Relaxed surfaces of CuV2O6 (I-42d)

Miller indices refer to the conventional cell with roughly a = 12.1 Å, c = 3.6 Å. A slab's termination, or an adsorbate's site, needn't be the most stable one. Unless it was free, the lattice is the bulk crystal's, which may come from another functional.

A (100) slab (8 Cu, 48 O and 16 V atoms), relaxed in r2SCAN with the first 24 atoms held:
72
Lattice="7.218 0 0 3.609 11.9926 0 0 0 26.5526" pbc="T T F"
V 5.865 8.994 11.546
V 9.474 8.994 11.546
O 3.149 0.773 11.623
O 6.758 0.773 11.623
O 4.972 5.223 11.623
O 8.581 5.223 11.623
O 5.855 7.65 12.503
O 9.464 7.65 12.503
O 5.874 10.339 12.503
O 9.483 10.339 12.503
Cu 2.707 0 13.276
Cu 6.316 0 13.276
Cu 1.804 5.996 13.276
Cu 5.413 5.996 13.276
O 2.265 1.654 14.049
O 5.874 1.654 14.049
O 2.246 4.343 14.049
O 5.855 4.343 14.049
O 4.972 6.769 14.93
O 8.581 6.769 14.93
O 6.758 11.22 14.93
O 10.367 11.22 14.93
V 2.256 2.998 15.006
V 5.865 2.998 15.006
O 7.213 7.715 8.018
O 4.397 7.875 7.975
O 7.957 10.253 8.043
Cu 5.777 6.627 8.291
O 3.466 10.484 8.314
Cu 9.016 11.667 8.537
O 5.084 5.072 8.846
O 6.512 1.078 8.877
O 3.786 0.751 9.013
O 8.47 5.23 8.967
V 7.633 8.968 9.029
V 3.984 9.103 9.049
O 9.43 8.629 9.576
O 5.841 9.325 9.591
O 1.431 2.198 10.104
O 3.206 3.707 10.18
V 1.389 4.282 10.239
V 3.282 1.711 10.274
V 6.856 1.805 10.331
V 4.975 4.234 10.313
O 6.81 3.7 10.36
O 5.002 2.36 10.634
O 4.041 9.006 10.982
O 7.655 9.002 10.99
O 4.039 2.999 15.551
O 7.654 2.97 15.553
O 8.648 9.57 15.93
O 6.799 8.309 16.168
V 3.203 10.16 16.22
V 6.889 10.252 16.247
V 5.038 7.698 16.303
V 8.6 7.669 16.289
O 5.016 9.724 16.389
O 3.212 8.154 16.488
O 5.851 3.403 16.924
O 2.201 2.756 17.011
V 7.607 2.846 17.498
V 4.016 3.086 17.548
O 7.385 11.188 17.526
O 5.373 6.709 17.598
O 8.209 6.704 17.601
O 10.107 10.93 17.639
Cu 5.365 0.346 18.01
Cu 6.752 5.556 18.005
O 7.072 1.423 18.125
O 3.859 4.391 18.43
O 4.374 1.781 18.556
O 7.613 4.077 18.653

A (100) slab (8 Cu, 48 O and 16 V atoms), relaxed in r2SCAN with the first 24 atoms held:
72
Lattice="7.218 0 0 0 11.9926 0 0 0 26.5526" pbc="T T F"
V 1.353 2.998 11.546
V 4.962 2.998 11.546
O 2.246 6.769 11.623
O 5.855 6.769 11.623
O 0.46 11.22 11.623
O 4.069 11.22 11.623
O 1.344 1.654 12.503
O 4.953 1.654 12.503
O 1.363 4.343 12.503
O 4.972 4.343 12.503
Cu 0.902 0 13.276
Cu 4.511 0 13.276
Cu 1.804 5.996 13.276
Cu 5.413 5.996 13.276
O 1.363 7.65 14.049
O 4.972 7.65 14.049
O 1.344 10.339 14.049
O 4.953 10.339 14.049
O 0.46 0.773 14.93
O 4.069 0.773 14.93
O 2.246 5.223 14.93
O 5.855 5.223 14.93
V 1.353 8.994 15.006
V 4.962 8.994 15.006
O 6.451 1.878 7.993
O 3.465 4.13 7.955
O 3.636 1.426 8.326
O 6.317 4.588 8.275
Cu 5.443 0.407 8.497
Cu 4.48 5.594 8.471
O 5.518 7.047 8.884
O 4.405 10.94 8.885
V 3.198 2.861 9.014
V 6.735 3.173 9.012
O 2.809 6.67 9.021
O 7.111 11.32 9.023
O 1.356 3.022 9.435
O 4.958 3.07 9.69
O 0.491 8.201 10.06
O 2.214 9.787 10.061
V 2.33 7.679 10.243
V 0.375 10.309 10.244
V 5.922 7.779 10.323
V 4.001 10.208 10.324
O 4.027 8.35 10.574
O 5.896 9.638 10.576
O 3.129 2.954 10.982
O 6.795 3.018 10.977
O 3.129 9.039 15.57
O 6.795 8.975 15.575
O 5.896 2.355 15.977
O 4.027 3.642 15.979
V 4.001 1.784 16.228
V 5.922 4.213 16.23
V 0.375 1.684 16.309
V 2.33 4.313 16.31
O 2.214 2.205 16.492
O 0.491 3.792 16.492
O 4.958 8.923 16.863
O 1.356 8.97 17.117
O 7.111 0.673 17.529
O 2.809 5.323 17.532
V 6.735 8.82 17.541
V 3.198 9.131 17.538
O 4.405 1.052 17.668
O 5.518 4.946 17.668
Cu 4.48 6.398 18.081
Cu 5.443 11.585 18.056
O 3.636 10.566 18.227
O 6.317 7.404 18.278
O 3.465 7.863 18.598
O 6.451 10.114 18.56

A (100) slab (4 Cu, 24 O and 8 V atoms, net moment 0.2 μB), relaxed in r2SCAN with the first 16 atoms held:
36
Lattice="3.609 0 0 0 11.9926 0 0 0 27.1855" pbc="T T F"
O 0.46 0.773 11.22
O 2.246 5.223 11.22
V 1.353 8.994 11.296
O 3.158 8.994 11.853
V 0.451 1.73 12.565
O 2.256 2.287 12.565
O 0.451 3.71 12.565
V 2.256 4.266 12.565
O 1.353 8.994 13.276
V 3.158 8.994 13.833
O 0.442 0.773 13.909
O 2.265 5.223 13.909
O 3.149 7.65 14.79
O 3.167 10.339 14.79
Cu 0 0 15.563
Cu 2.707 5.996 15.563
O 2.286 3.205 7.411
V 0.622 3.025 8.041
O 0.615 1.44 8.575
O 0.513 4.096 9.289
Cu 0.965 11.967 9.643
O 1.36 10.263 10.185
Cu 0.614 5.745 10.298
O 1.181 7.577 10.44
O 3.509 4.383 16.139
O 3.484 1.746 16.277
V 3.418 3.108 17.201
O 2.093 6.511 17.194
O 0.245 11.332 17.248
O 1.775 3.157 17.815
O 0.263 8.18 18.378
O 2.066 9.624 18.386
V 2.062 7.642 18.488
V 0.264 10.171 18.499
O 2.064 6.833 19.851
O 0.262 10.944 19.884

A (110) slab (4 Cu, 24 O and 8 V atoms), relaxed in r2SCAN with the first 18 atoms held:
36
Lattice="3.609 0 0 1.8045 8.48 0 0 0 32.3282" pbc="T T F"
O 3.167 7.857 12.328
V 2.256 3.343 13.147
O 2.246 1.716 13.421
O 4.06 3.737 13.541
Cu 1.804 0 14.044
O 2.256 4.743 14.547
O 4.051 6.764 14.667
V 4.06 5.137 14.941
O 1.363 0.623 15.76
O 4.069 4.863 16.568
V 1.353 0.897 17.387
O 1.344 2.524 17.661
O 3.158 0.503 17.781
Cu 0.902 4.24 18.284
O 3.158 7.977 18.787
O 1.344 5.956 18.907
V 4.962 7.583 19.181
O 4.069 3.617 20
O 3.205 0.654 7.547
O 3.208 2.899 8.943
V 3.191 1.17 9.027
O 1.388 0.917 9.621
Cu 3.051 4.333 9.979
O 3.196 6.131 10.213
O 4.993 8.106 10.314
V 3.193 7.747 10.679
O 2.247 3.659 11.52
O 4.954 7.899 20.809
V 4.095 3.507 21.65
O 2.286 3.866 22.015
O 0.489 1.891 22.115
Cu 0.344 0.093 22.35
O 4.094 5.157 22.708
V 2.288 5.41 23.301
O 2.305 7.139 23.385
O 2.302 4.894 24.781

A (112) slab (12 Cu, 72 O and 24 V atoms), relaxed in r2SCAN with the first 40 atoms held:
108
Lattice="8.6699 0 0 0 16.9601 0 0 0 24.4356" pbc="T T F"
O 7.083 0.623 10.096
O 2.749 12.097 10.096
O 6.105 13.343 10.81
O 1.77 16.337 10.81
Cu 0 0 10.885
Cu 4.335 12.72 10.885
V 7.699 13.617 11.14
V 3.364 16.063 11.14
O 8.084 4.743 11.221
O 3.749 7.977 11.221
O 3.634 14.436 11.187
O 7.969 15.244 11.187
O 4.733 0.503 11.431
O 0.517 1.716 11.447
O 4.852 11.004 11.447
O 0.398 12.217 11.431
V 0.783 3.343 11.513
V 5.118 9.377 11.513
O 2.373 3.617 11.861
O 6.708 9.103 11.861
Cu 3.959 4.24 12.65
O 5.73 4.863 12.575
O 1.395 7.857 12.575
Cu 8.294 8.48 12.65
V 7.323 5.137 12.904
V 2.988 7.583 12.904
O 3.258 5.956 12.952
O 7.593 6.764 12.952
O 7.708 13.223 12.986
O 3.373 16.457 12.986
O 4.477 2.524 13.212
O 0.023 3.737 13.196
O 4.358 8.983 13.196
O 0.142 10.196 13.212
V 4.743 0.897 13.278
V 0.408 11.823 13.278
O 6.332 0.623 13.626
O 1.997 12.097 13.626
O 5.354 13.343 14.34
O 1.019 16.337 14.34
O 7.518 13.185 6.799
O 3.183 16.494 6.8
Cu 5.771 12.758 7.319
Cu 1.435 16.923 7.319
O 1.194 1.776 7.484
O 5.529 10.944 7.484
O 5.006 14.427 7.476
O 0.671 15.253 7.476
O 0.291 4.596 7.566
O 4.626 8.125 7.566
V 0.172 13.649 7.729
V 4.507 16.031 7.729
O 5.727 0.266 7.829
O 1.392 12.454 7.829
V 1.428 3.376 8.039
V 5.763 9.344 8.039
O 3.038 3.801 8.103
O 7.373 8.919 8.103
Cu 0.362 8.469 8.95
Cu 4.697 4.252 8.95
O 6.538 4.763 8.968
O 2.203 7.957 8.968
V 8.13 5.057 9.279
O 4.114 6.043 9.278
O 8.449 6.677 9.278
V 3.795 7.664 9.279
O 5.117 2.436 9.444
O 0.782 10.284 9.444
O 8.437 13.297 9.412
O 4.102 16.383 9.412
V 5.503 0.845 9.695
O 0.769 3.592 9.659
O 5.104 9.128 9.659
V 1.168 11.875 9.695
Cu 7.928 0.022 14.505
Cu 3.593 12.698 14.505
O 7.22 4.76 14.721
O 2.886 7.959 14.721
V 6.919 13.616 14.817
O 2.913 14.439 14.796
O 7.247 15.241 14.797
V 2.584 16.064 14.817
O 4.035 0.526 14.954
O 8.508 1.77 15.05
O 8.369 12.193 14.954
O 4.173 10.951 15.05
V 8.638 3.414 15.191
V 4.302 9.307 15.191
O 1.5 3.924 15.513
O 5.835 8.798 15.516
V 6.632 5.018 16.4
V 2.297 7.7 16.399
Cu 3.118 4.292 16.541
Cu 7.453 8.426 16.542
O 5.024 4.626 16.566
O 0.688 8.089 16.566
O 6.835 13.163 16.556
O 2.501 16.517 16.556
V 3.728 0.873 16.717
V 8.063 11.847 16.717
O 7.798 3.779 16.827
O 2.667 6.128 16.802
O 6.999 6.592 16.801
O 3.461 8.942 16.826
O 3.256 2.482 16.921
O 7.596 10.237 16.923
O 4.969 0.501 17.63
O 0.633 12.224 17.63

A (101) slab (6 Cu, 36 O and 12 V atoms, net moment 0.3 μB), relaxed in r2SCAN with the first 20 atoms held:
54
Lattice="8.6699 0 0 0.3756 8.6618 0 0 0 24.6651" pbc="T T F"
O 5.484 1.101 10.473
O 1.268 2.285 10.736
V 1.534 3.864 11.132
O 8.835 5.294 11.132
O 3.124 4.062 11.529
O 4.5 8.46 11.791
V 5.494 1.11 12.362
Cu 4.711 4.511 12.428
O 6.481 5.136 12.482
O 7.083 0.771 12.646
O 5.228 2.716 12.629
O 0.774 3.907 12.86
V 8.074 5.337 12.86
O 4.009 6.129 13.074
O 2.146 8.067 13.092
O 8.344 6.92 13.239
Cu 0 0 13.292
V 3.739 7.732 13.359
O 4.733 0.381 13.929
O 0.517 1.565 14.192
O 1.818 3.765 6.69
V 2.197 4.89 7.746
O 1.055 6.279 7.742
O 3.873 5.132 7.79
O 4.978 0.578 8.233
O 5.77 3.344 8.74
Cu 5.481 5.269 8.696
V 6.127 1.732 8.925
O 7.301 5.714 8.926
O 7.772 1.438 8.965
V 8.858 6.11 9.321
O 1.529 4.562 9.398
O 2.541 0.117 9.567
O 4.893 6.89 9.562
Cu 0.718 0.721 9.723
V 4.538 8.487 9.749
O 8.973 7.675 9.892
O 8.048 4.622 14.607
V 0.766 3.128 14.653
O 2.336 3.366 15.138
O 3.681 7.711 15.225
V 4.757 0.215 15.902
Cu 3.98 3.679 16.082
O 4.446 1.795 16.207
V 7.453 4.404 16.249
O 6.748 8.462 16.163
O 5.816 4.068 16.289
O 8.58 3.082 16.377
O 3.376 5.407 16.725
Cu 8.31 7.549 16.666
V 3.103 7.052 16.757
O 1.476 7.515 16.949
O 7.831 5.796 17.113
O 4.345 8.047 17.465
